Relaxed structures from a DFT study of Bi on Ta's site at the 1/2⟨111⟩ screw dislocation in Ta (Im-3m)

They can include metastable forms and reference structures, such as a clean host or a free molecule. Learned potentials proposed many of the starting structures, and made any amorphous part.

The defect in the dipole's cell (BiTa404), relaxed in PBEsol with the first 222 atoms held:
405
Lattice="20.1175 -20.9409 1.3583 20.1175 20.9409 -1.3583 0 0 8.5265" pbc="T T T"
Ta 20.804 17.443 -1.094
Ta 27.516 10.471 -0.531
Ta 15.443 8.143 -0.408
Ta 23.479 8.151 -0.363
Ta 15.443 12.799 -0.393
Ta 23.48 12.792 -0.355
Ta 19.458 5.823 -0.274
Ta 19.456 10.471 -0.34
Ta 23.482 3.508 -0.218
Ta 19.46 15.12 -0.248
Ta 19.476 1.164 -0.065
Ta 19.476 19.778 -0.01
Ta 10.098 3.543 0.249
Ta 4.705 -1.177 0.336
Ta 30.21 1.193 0.26
Ta 30.211 5.833 0.265
Ta 36.921 -1.159 0.41
Ta 11.452 -3.509 0.509
Ta 14.115 5.815 0.529
Ta 26.17 8.152 0.489
Ta 14.104 10.471 0.475
Ta 26.17 12.791 0.496
Ta 26.166 3.521 0.641
Ta 18.118 8.146 0.607
Ta 22.138 10.472 0.596
Ta 18.118 12.797 0.62
Ta 8.746 1.156 0.714
Ta 32.955 1.214 0.72
Ta 22.137 5.828 0.661
Ta 22.138 15.115 0.682
Ta 31.557 -5.825 0.795
Ta 18.129 3.491 0.756
Ta 18.13 17.451 0.797
Ta 7.401 -5.836 0.891
Ta 14.124 1.143 0.868
Ta 22.152 1.173 0.875
Ta 3.366 -3.504 1.169
Ta 35.57 -3.484 1.158
Ta 7.351 -1.213 1.179
Ta 31.56 -1.156 1.185
Ta 28.863 8.154 1.301
Ta 28.854 3.51 1.389
Ta 12.771 8.145 1.365
Ta 12.771 12.797 1.38
Ta 12.771 3.489 1.484
Ta 24.823 5.833 1.543
Ta 16.779 10.472 1.513
Ta 24.824 10.471 1.48
Ta 10.095 -5.832 1.634
Ta 30.208 -3.543 1.65
Ta 10.096 -1.192 1.639
Ta 16.785 5.818 1.579
Ta 20.797 8.15 1.568
Ta 20.796 12.794 1.581
Ta 16.786 15.125 1.607
Ta 24.825 15.109 1.56
Ta 20.803 3.499 1.711
Ta 20.804 17.443 1.748
Ta 16.803 1.158 1.829
Ta 24.821 1.179 1.782
Ta 34.231 -5.815 1.916
Ta 6.049 -3.521 2.023
Ta 31.567 3.509 1.977
Ta 12.84 -1.213 2.105
Ta 28.862 -1.151 2.151
Ta 11.442 5.825 2.249
Ta 2.035 -1.172 2.281
Ta 34.24 -1.143 2.297
Ta 27.516 10.471 2.311
Ta 27.517 5.838 2.362
Ta 15.443 8.143 2.435
Ta 15.443 12.799 2.449
Ta 23.479 8.151 2.48
Ta 19.456 10.471 2.502
Ta 23.48 12.792 2.488
Ta 11.444 1.152 2.59
Ta 27.466 1.213 2.636
Ta 15.453 3.483 2.594
Ta 23.482 3.508 2.624
Ta 19.458 5.823 2.568
Ta 19.46 15.12 2.594
Ta 8.746 -8.153 2.663
Ta 8.739 -3.509 2.764
Ta 19.476 1.164 2.777
Ta 19.476 19.778 2.833
Ta 32.885 -3.49 2.888
Ta 30.21 1.193 3.102
Ta 10.098 3.543 3.091
Ta 30.211 5.833 3.107
Ta 4.705 -1.177 3.178
Ta 36.921 -1.159 3.252
Ta 26.17 8.152 3.331
Ta 14.104 10.471 3.317
Ta 26.17 12.791 3.339
Ta 11.452 -3.509 3.352
Ta 14.115 5.815 3.371
Ta 18.118 8.146 3.449
Ta 22.138 10.472 3.438
Ta 26.166 3.521 3.483
Ta 22.137 5.828 3.503
Ta 18.118 12.796 3.462
Ta 22.138 15.115 3.524
Ta 31.557 -5.825 3.637
Ta 8.746 1.156 3.556
Ta 32.955 1.214 3.562
Ta 18.129 3.491 3.598
Ta 18.13 17.451 3.639
Ta 7.401 -5.836 3.733
Ta 14.124 1.143 3.71
Ta 22.152 1.173 3.717
Ta 3.366 -3.504 4.011
Ta 35.569 -3.484 4
Ta 7.351 -1.213 4.021
Ta 31.56 -1.156 4.027
Ta 28.863 8.154 4.143
Ta 28.854 3.51 4.232
Ta 12.771 8.145 4.207
Ta 12.771 12.797 4.222
Ta 12.771 3.489 4.326
Ta 24.824 10.471 4.322
Ta 16.785 5.818 4.422
Ta 24.823 5.833 4.386
Ta 20.797 8.15 4.41
Ta 16.779 10.472 4.355
Ta 20.796 12.794 4.423
Ta 16.786 15.125 4.449
Ta 24.825 15.109 4.402
Ta 10.095 -5.832 4.476
Ta 30.208 -3.543 4.492
Ta 10.096 -1.192 4.481
Ta 24.821 1.179 4.624
Ta 20.803 3.499 4.553
Ta 20.804 17.443 4.59
Ta 16.803 1.158 4.671
Ta 34.231 -5.815 4.759
Ta 31.567 3.509 4.819
Ta 6.049 -3.521 4.865
Ta 12.84 -1.213 4.947
Ta 28.862 -1.152 4.993
Ta 2.035 -1.172 5.123
Ta 34.24 -1.143 5.139
Ta 11.441 5.825 5.091
Ta 27.517 5.837 5.204
Ta 27.516 10.471 5.153
Ta 15.443 8.143 5.277
Ta 23.479 8.151 5.322
Ta 19.456 10.471 5.344
Ta 15.443 12.799 5.292
Ta 23.48 12.792 5.33
Ta 11.444 1.152 5.432
Ta 15.453 3.483 5.436
Ta 19.458 5.823 5.41
Ta 19.46 15.12 5.436
Ta 8.746 -8.153 5.505
Ta 27.466 1.213 5.478
Ta 23.482 3.508 5.466
Ta 8.739 -3.509 5.606
Ta 19.476 1.164 5.619
Ta 32.885 -3.489 5.73
Ta 19.476 19.778 5.675
Ta 30.21 1.193 5.944
Ta 10.098 3.543 5.934
Ta 30.211 5.833 5.949
Ta 4.705 -1.177 6.02
Ta 36.921 -1.159 6.094
Ta 11.452 -3.509 6.194
Ta 14.115 5.815 6.213
Ta 26.17 8.152 6.173
Ta 14.104 10.471 6.159
Ta 26.17 12.791 6.181
Ta 26.166 3.521 6.325
Ta 22.137 5.828 6.345
Ta 18.118 8.146 6.291
Ta 22.138 10.472 6.28
Ta 18.118 12.796 6.304
Ta 8.746 1.156 6.398
Ta 32.955 1.214 6.405
Ta 18.129 3.491 6.441
Ta 22.138 15.115 6.365
Ta 31.557 -5.825 6.479
Ta 18.13 17.451 6.481
Ta 7.401 -5.836 6.575
Ta 14.124 1.143 6.553
Ta 22.152 1.173 6.559
Ta 35.569 -3.484 6.842
Ta 3.366 -3.504 6.854
Ta 7.351 -1.213 6.863
Ta 31.56 -1.156 6.869
Ta 12.771 8.145 7.049
Ta 28.863 8.154 6.985
Ta 28.854 3.51 7.073
Ta 12.771 12.797 7.063
Ta 12.771 3.489 7.168
Ta 24.823 5.833 7.227
Ta 16.779 10.472 7.197
Ta 24.824 10.471 7.163
Ta 24.825 15.109 7.244
Ta 10.095 -5.832 7.318
Ta 30.208 -3.543 7.334
Ta 10.096 -1.192 7.323
Ta 16.785 5.818 7.263
Ta 20.797 8.15 7.252
Ta 20.796 12.794 7.264
Ta 16.786 15.125 7.291
Ta 20.803 3.499 7.395
Ta 16.803 1.158 7.513
Ta 24.821 1.179 7.466
Ta 34.231 -5.815 7.6
Ta 6.049 -3.521 7.707
Ta 31.567 3.509 7.661
Ta 12.839 -1.213 7.789
Ta 28.862 -1.152 7.835
Ta 11.442 5.825 7.933
Ta 2.035 -1.172 7.965
Ta 34.24 -1.143 7.981
Ta 27.517 5.838 8.046
Ta 8.746 -8.153 8.347
Ta 11.444 1.152 8.274
Ta 27.466 1.213 8.32
Ta 15.453 3.483 8.277
Ta 8.739 -3.509 8.448
Ta 32.885 -3.489 8.572
Ta 11.433 10.471 -0.601
Ta 34.255 3.518 -0.124
Ta 6.079 5.818 -0.017
Ta 15.483 -1.176 0.119
Ta 10.098 8.145 0.264
Ta 27.537 -3.486 0.414
Ta 27.533 -8.143 0.533
Ta 11.439 -8.152 0.597
Ta 4.737 3.483 0.741
Ta 18.154 -1.169 1.026
Ta 26.183 -1.14 1.03
Ta 32.903 5.835 1.006
Ta 22.175 -3.491 1.144
Ta 8.752 5.824 1.103
Ta 18.16 -15.126 1.219
Ta 18.162 -5.816 1.24
Ta 22.187 -12.8 1.268
Ta 18.162 -10.471 1.294
Ta 22.188 -8.142 1.281
Ta 14.139 -3.518 1.258
Ta 14.135 -12.795 1.4
Ta 26.215 -10.47 1.424
Ta 14.136 -8.146 1.407
Ta 26.196 -5.816 1.368
Ta 3.386 1.156 1.488
Ta 10.09 -10.47 1.628
Ta 30.216 -8.145 1.637
Ta 35.601 1.178 1.564
Ta 20.83 -19.778 1.907
Ta 7.423 3.487 1.854
Ta 20.829 -1.162 1.963
Ta 16.821 -17.44 2.089
Ta 16.822 -3.503 2.12
Ta 24.854 -3.48 2.147
Ta 31.554 8.153 2.077
Ta 20.844 -15.123 2.151
Ta 20.846 -10.472 2.178
Ta 20.847 -5.819 2.178
Ta 11.431 10.471 2.242
Ta 16.822 -12.792 2.254
Ta 24.865 -12.797 2.295
Ta 16.823 -8.15 2.265
Ta 24.865 -8.144 2.309
Ta 12.786 -10.47 2.425
Ta 12.787 -5.835 2.378
Ta 6.066 1.141 2.443
Ta 28.88 -10.471 2.501
Ta 28.867 -5.824 2.491
Ta 38.271 1.168 2.46
Ta 34.254 3.519 2.719
Ta 6.086 5.812 2.828
Ta 23.503 -1.153 2.911
Ta 19.5 -17.448 2.995
Ta 19.501 -3.493 3.032
Ta 15.485 -1.179 2.961
Ta 23.539 -15.158 3.12
Ta 19.493 -12.817 3.15
Ta 23.541 -5.783 3.146
Ta 10.099 8.144 3.105
Ta 15.476 -15.113 3.18
Ta 15.44 -10.47 3.249
Ta 23.546 -10.471 3.223
Ta 19.494 -8.127 3.163
Ta 15.478 -5.828 3.198
Ta 27.537 -3.485 3.257
Ta 27.542 -12.798 3.362
Ta 11.437 -8.152 3.44
Ta 27.541 -8.143 3.376
Ta 4.739 3.483 3.589
Ta 32.901 5.834 3.85
Ta 22.172 -17.459 3.948
Ta 18.154 -1.168 3.867
Ta 26.183 -1.14 3.871
Ta 8.754 5.823 3.947
Ta 22.174 -3.481 3.989
Ta 18.166 -15.115 4.063
Ta 22.237 -12.889 4.081
Ta 18.065 -10.47 4.107
Ta 22.239 -8.053 4.094
Ta 18.168 -5.827 4.084
Ta 14.138 -3.517 4.101
Ta 14.128 -12.796 4.245
Ta 26.202 -5.811 4.213
Ta 26.201 -10.471 4.267
Ta 14.128 -8.144 4.253
Ta 3.386 1.155 4.331
Ta 35.599 1.175 4.407
Ta 10.09 -10.47 4.469
Ta 30.216 -8.144 4.479
Ta 7.425 3.488 4.696
Ta 20.83 -19.782 4.75
Ta 20.829 -1.159 4.806
Ta 16.821 -17.44 4.926
Ta 31.556 8.152 4.919
Ta 20.844 -15.133 4.99
Ta 20.846 -5.809 5.017
Ta 16.823 -3.503 4.956
Ta 24.855 -3.481 4.995
Ta 16.814 -12.796 5.095
Ta 24.875 -12.806 5.134
Bi 20.859 -10.471 5.08
Ta 16.815 -8.145 5.104
Ta 24.875 -8.135 5.148
Ta 11.433 10.471 5.084
Ta 12.785 -5.834 5.222
Ta 12.785 -10.47 5.275
Ta 28.878 -10.471 5.336
Ta 28.869 -5.823 5.335
Ta 6.066 1.143 5.286
Ta 38.269 1.168 5.302
Ta 34.254 3.518 5.561
Ta 6.08 5.811 5.667
Ta 19.503 -17.453 5.836
Ta 15.483 -1.176 5.804
Ta 23.503 -1.153 5.753
Ta 19.504 -3.489 5.872
Ta 10.098 8.144 5.947
Ta 15.471 -15.111 6.02
Ta 23.52 -15.125 5.976
Ta 19.455 -12.882 6.039
Ta 15.473 -5.83 6.038
Ta 23.52 -5.817 6.002
Ta 15.48 -10.47 6.099
Ta 23.633 -10.472 6.115
Ta 19.456 -8.06 6.052
Ta 27.539 -3.486 6.099
Ta 27.543 -12.804 6.201
Ta 27.542 -8.138 6.215
Ta 11.438 -8.152 6.282
Ta 4.739 3.482 6.425
Ta 18.153 -1.168 6.709
Ta 26.182 -1.142 6.714
Ta 32.903 5.835 6.693
Ta 22.177 -17.457 6.787
Ta 22.179 -3.483 6.828
Ta 8.751 5.824 6.79
Ta 18.147 -15.149 6.915
Ta 18.149 -5.792 6.937
Ta 14.138 -3.516 6.943
Ta 22.198 -12.817 6.971
Ta 18.141 -10.471 6.996
Ta 22.2 -8.124 6.985
Ta 14.129 -12.791 7.086
Ta 26.242 -10.47 7.124
Ta 14.129 -8.15 7.093
Ta 26.196 -5.811 7.053
Ta 3.387 1.156 7.172
Ta 35.599 1.174 7.248
Ta 10.095 -10.47 7.311
Ta 30.215 -8.144 7.321
Ta 7.423 3.488 7.538
Ta 20.83 -19.78 7.594
Ta 20.83 -1.161 7.65
Ta 16.82 -17.44 7.775
Ta 20.847 -15.121 7.83
Ta 16.822 -3.504 7.806
Ta 24.856 -3.479 7.831
Ta 31.556 8.153 7.761
Ta 16.822 -12.792 7.933
Ta 16.823 -8.15 7.942
Ta 20.848 -5.82 7.856
Ta 24.864 -12.8 7.973
Ta 20.849 -10.469 7.984
Ta 24.864 -8.141 7.987
Ta 12.785 -10.47 8.112
Ta 12.787 -5.836 8.064
Ta 6.067 1.141 8.128
Ta 38.271 1.168 8.145
Ta 28.878 -10.471 8.184
Ta 28.866 -5.823 8.178
Ta 23.504 -1.154 8.595
Ta 19.506 -17.445 8.681
Ta 19.507 -3.496 8.717
Ta 23.527 -15.134 8.819
Ta 23.528 -5.806 8.846
Ta 15.479 -15.106 8.866
Ta 19.506 -12.794 8.853
Ta 15.467 -10.471 8.944
Ta 23.529 -10.47 8.926
Ta 19.505 -8.147 8.866
Ta 15.481 -5.836 8.883
Ta 27.533 -12.799 9.046
Ta 22.174 -17.448 9.63

The defect in the perfect supercell (BiTa215), relaxed in PBEsol with the first 36 atoms held:
216
Lattice="21.4369 0 -0.9474 12.0583 20.8855 0 0 0 8.5265" pbc="T T T"
Ta 8.039 9.283 0
Ta 12.058 11.603 0
Ta 24.117 13.924 0
Ta 20.097 16.244 0
Ta 10.719 9.283 0.947
Ta 6.699 11.603 0.947
Ta 18.757 13.924 0.947
Ta 22.777 16.244 0.947
Ta 9.379 6.962 1.895
Ta 9.379 11.603 1.895
Ta 21.437 13.924 1.895
Ta 21.437 18.565 1.895
Ta 8.039 9.283 2.842
Ta 12.058 11.603 2.842
Ta 24.117 13.924 2.842
Ta 20.097 16.244 2.842
Ta 10.719 9.283 3.79
Ta 6.699 11.603 3.79
Ta 18.757 13.924 3.79
Ta 22.777 16.244 3.79
Ta 9.379 6.962 4.737
Ta 9.379 11.603 4.737
Ta 21.437 13.924 4.737
Ta 21.437 18.565 4.737
Ta 8.039 9.283 5.684
Ta 12.058 11.603 5.684
Ta 24.117 13.924 5.684
Ta 20.097 16.244 5.684
Ta 10.719 9.283 6.632
Ta 6.699 11.603 6.632
Ta 18.757 13.924 6.632
Ta 22.777 16.244 6.632
Ta 9.379 6.962 7.579
Ta 9.379 11.603 7.579
Ta 21.437 13.924 7.579
Ta 21.437 18.565 7.579
Ta 8.043 -0.001 -0.001
Ta 4.021 2.319 0
Ta 12.058 2.322 0.006
Bi 20.097 2.321 0
Ta 8.042 4.642 -0.001
Ta 16.064 4.649 -0.001
Ta 4.029 6.965 0.001
Ta 12.053 6.965 0
Ta 20.098 6.974 0
Ta 16.077 9.287 -0.005
Ta 24.119 9.286 0.004
Ta 20.098 11.605 -0.001
Ta 8.038 13.92 0.001
Ta 16.078 13.922 -0.002
Ta 12.056 16.236 0.002
Ta 28.133 16.241 -0.004
Ta 16.087 18.562 0
Ta 24.114 18.563 0
Ta 28.123 20.881 0
Ta 10.716 -0.001 0.948
Ta 6.699 2.32 0.941
Ta 14.737 2.323 0.947
Ta 2.693 4.646 0.948
Ta 10.715 4.642 0.948
Ta 6.702 6.964 0.948
Ta 14.729 6.965 0.948
Ta 22.778 6.961 0.944
Ta 18.759 9.29 0.946
Ta 14.737 11.605 0.949
Ta 22.777 11.608 0.946
Ta 10.717 13.922 0.948
Ta 26.794 13.921 0.95
Ta 10.719 18.553 0.948
Ta 18.762 18.562 0.947
Ta 26.787 18.562 0.946
Ta 14.752 20.878 0.948
Ta 18.703 4.726 0.985
Ta 14.739 16.241 0.952
Ta 30.757 20.796 0.993
Ta 1.444 2.316 1.928
Ta 9.379 2.321 1.895
Ta 17.391 2.321 1.908
Ta 5.366 4.648 1.893
Ta 13.391 4.645 1.894
Ta 21.449 4.66 1.898
Ta 17.4 6.995 1.908
Ta 5.362 9.285 1.894
Ta 13.395 9.287 1.895
Ta 21.439 9.287 1.892
Ta 17.416 11.606 1.893
Ta 25.457 11.603 1.894
Ta 13.397 13.92 1.895
Ta 9.378 16.236 1.895
Ta 17.421 16.241 1.895
Ta 25.454 16.24 1.895
Ta 29.455 18.532 1.911
Ta 13.398 18.565 1.892
Ta 17.425 20.877 1.893
Ta 25.451 20.883 1.894
Ta 8.043 -0.002 2.842
Ta 12.054 2.321 2.84
Ta 8.042 4.642 2.842
Ta 16.075 4.643 2.84
Ta 4.023 6.966 2.841
Ta 12.056 6.965 2.843
Ta 20.1 6.964 2.839
Ta 16.076 9.284 2.843
Ta 24.119 9.286 2.841
Ta 20.097 11.605 2.843
Ta 8.037 13.919 2.842
Ta 16.077 13.926 2.841
Ta 12.057 16.239 2.841
Ta 28.134 16.243 2.844
Ta 16.082 18.56 2.84
Ta 24.114 18.563 2.843
Ta 28.132 20.883 2.84
Ta 4.059 2.32 2.853
Ta 20.096 2.322 2.902
Ta 12.068 20.863 2.851
Ta 10.716 -0.001 3.789
Ta 6.702 2.32 3.792
Ta 14.727 2.32 3.792
Ta 2.681 4.644 3.787
Ta 10.715 4.643 3.788
Ta 18.756 4.646 3.8
Ta 6.701 6.964 3.792
Ta 14.734 6.959 3.791
Ta 22.785 6.975 3.788
Ta 18.761 9.284 3.79
Ta 14.736 11.607 3.791
Ta 22.778 11.607 3.789
Ta 10.718 13.922 3.791
Ta 26.796 13.922 3.789
Ta 14.74 16.243 3.788
Ta 10.717 18.563 3.789
Ta 18.759 18.562 3.791
Ta 26.792 18.567 3.792
Ta 14.738 20.882 3.785
Ta 30.811 20.883 3.803
Ta 1.344 2.318 4.742
Ta 9.379 2.321 4.737
Ta 17.413 2.324 4.731
Ta 5.357 4.644 4.737
Ta 13.399 4.646 4.736
Ta 21.441 4.644 4.723
Ta 17.413 6.974 4.736
Ta 5.362 9.286 4.736
Ta 13.395 9.286 4.738
Ta 21.436 9.284 4.733
Ta 17.417 11.604 4.736
Ta 25.457 11.604 4.737
Ta 13.398 13.923 4.737
Ta 9.38 16.243 4.741
Ta 17.42 16.241 4.736
Ta 25.454 16.242 4.738
Ta 13.403 18.553 4.738
Ta 29.467 18.553 4.738
Ta 17.417 20.881 4.738
Ta 25.459 20.883 4.737
Ta 20.099 2.319 5.624
Ta 8.043 -0.001 5.686
Ta 4.031 2.321 5.682
Ta 12.055 2.322 5.681
Ta 8.041 4.642 5.685
Ta 16.078 4.645 5.689
Ta 4.024 6.961 5.682
Ta 12.057 6.965 5.683
Ta 20.099 6.964 5.684
Ta 16.076 9.284 5.686
Ta 24.118 9.284 5.682
Ta 20.098 11.605 5.683
Ta 8.038 13.92 5.685
Ta 16.079 13.92 5.683
Ta 12.055 16.244 5.684
Ta 28.134 16.241 5.685
Ta 16.082 18.568 5.683
Ta 24.115 18.563 5.682
Ta 12.06 20.882 5.674
Ta 28.135 20.883 5.688
Ta 2.683 -0.001 6.634
Ta 10.715 -0.001 6.632
Ta 6.704 2.32 6.634
Ta 14.699 2.322 6.62
Ta 2.683 4.643 6.634
Ta 10.714 4.643 6.632
Ta 18.748 4.664 6.623
Ta 6.701 6.964 6.631
Ta 14.734 6.966 6.634
Ta 22.797 6.995 6.615
Ta 18.759 9.288 6.633
Ta 14.738 11.601 6.632
Ta 22.779 11.608 6.632
Ta 10.718 13.922 6.631
Ta 26.796 13.924 6.633
Ta 14.74 16.243 6.63
Ta 10.716 18.563 6.634
Ta 18.76 18.562 6.63
Ta 26.792 18.562 6.633
Ta 30.804 20.867 6.629
Ta 17.314 2.325 7.545
Ta 21.497 4.73 7.533
Ta 1.367 2.321 7.566
Ta 9.378 2.321 7.579
Ta 5.365 4.644 7.579
Ta 13.39 4.65 7.581
Ta 17.418 6.963 7.582
Ta 5.362 9.287 7.579
Ta 13.395 9.286 7.579
Ta 21.437 9.291 7.578
Ta 17.418 11.607 7.579
Ta 25.458 11.606 7.577
Ta 13.4 13.921 7.581
Ta 9.377 16.24 7.582
Ta 17.421 16.24 7.579
Ta 25.453 16.242 7.58
Ta 13.416 18.532 7.566
Ta 29.475 18.566 7.582
Ta 17.425 20.882 7.579
Ta 25.449 20.879 7.581
Ta 12.113 20.8 8.489
